Relaxed structures: F-43m ZnS(110) on Fm-3m HgF2(110)

1 cell of ZnS(110) on 1 of HgF2(110), with [1-10] along [1-10]; the film is strained by +3.2% and +3.2% in the plane and −2.0% along its normal. The learned potential PET-MAD placed the film on the substrate, for up to three pairs of terminations. DFT then relaxed up to 6 Å on each side of the interface, with the rest of the substrate held and the rest of the film rigid, and the same atoms of each slab alone.

The interface (24 F, 12 Hg, 10 S and 10 Zn atoms), relaxed in r2SCAN+rVV10:
56
Lattice="3.9174 0 0 0 5.54 0 0 0 53.76" pbc="T T F"
F 0.389 1.44 6.661
F 3.524 4.096 6.669
Hg 1.958 2.766 6.781
Hg 3.913 5.534 8.716
F 2.149 1.333 8.789
F 1.766 4.19 8.795
F 0.07 1.396 10.745
Hg 1.96 2.77 10.749
F 3.846 4.145 10.748
Hg 0 0 12.699
F 1.959 1.385 12.699
F 1.959 4.155 12.699
F 0 1.385 14.658
Hg 1.959 2.77 14.658
F 0 4.155 14.658
Hg 0 0 16.616
F 1.959 1.385 16.616
F 1.959 4.155 16.616
F 0 1.385 18.575
Hg 1.959 2.77 18.575
F 0 4.155 18.575
Hg 0 0 20.534
F 1.959 1.385 20.534
F 1.959 4.155 20.534
F 0 1.385 22.492
Hg 1.959 2.77 22.492
F 0 4.155 22.492
F 1.959 1.329 24.342
Hg 0.001 5.521 24.437
F 1.959 4.097 24.557
F 0.001 1.367 26.245
Hg 1.96 2.703 26.387
F 0.001 4.17 26.606
F 1.96 1.329 28.121
Hg 0.001 5.37 28.406
F 1.96 3.808 28.773
Zn 1.961 2.338 30.066
S 0.002 1.085 30.428
S 1.961 3.756 32.058
Zn 0.002 5.052 32.188
Zn 1.961 2.345 33.935
S 0.002 1.005 33.985
S 1.96 3.758 35.82
Zn 0.003 5.101 35.82
S 0.002 0.988 37.68
Zn 1.961 2.331 37.681
S 1.96 3.758 39.54
Zn 0.003 5.101 39.541
S 0.002 0.988 41.401
Zn 1.961 2.331 41.401
Zn 0.003 5.09 43.235
S 1.96 3.741 43.274
S 0.001 0.983 45.118
Zn 1.961 2.322 45.188
Zn 3.915 4.712 46.526
S 1.957 3.69 47.056

The strained slab of F-43m ZnS(110) alone (10 S and 10 Zn atoms), relaxed in r2SCAN+rVV10:
20
Lattice="3.9174 0 0 0 5.54 0 0 0 30.24" pbc="T T F"
S 3.916 0.927 6.674
Zn 1.956 1.948 7.204
Zn 0.003 5.097 8.54
S 1.96 3.758 8.613
S 0.002 0.973 10.458
Zn 1.962 2.323 10.492
S 1.961 3.762 12.33
Zn 0.003 5.104 12.33
S 0.002 0.992 14.19
Zn 1.962 2.334 14.19
S 1.961 3.762 16.05
Zn 0.003 5.104 16.051
S 0.002 0.992 17.91
Zn 1.962 2.334 17.911
Zn 0.003 5.094 19.745
S 1.96 3.745 19.784
S 0.001 0.987 21.628
Zn 1.962 2.326 21.698
Zn 3.916 4.715 23.036
S 1.958 3.694 23.566
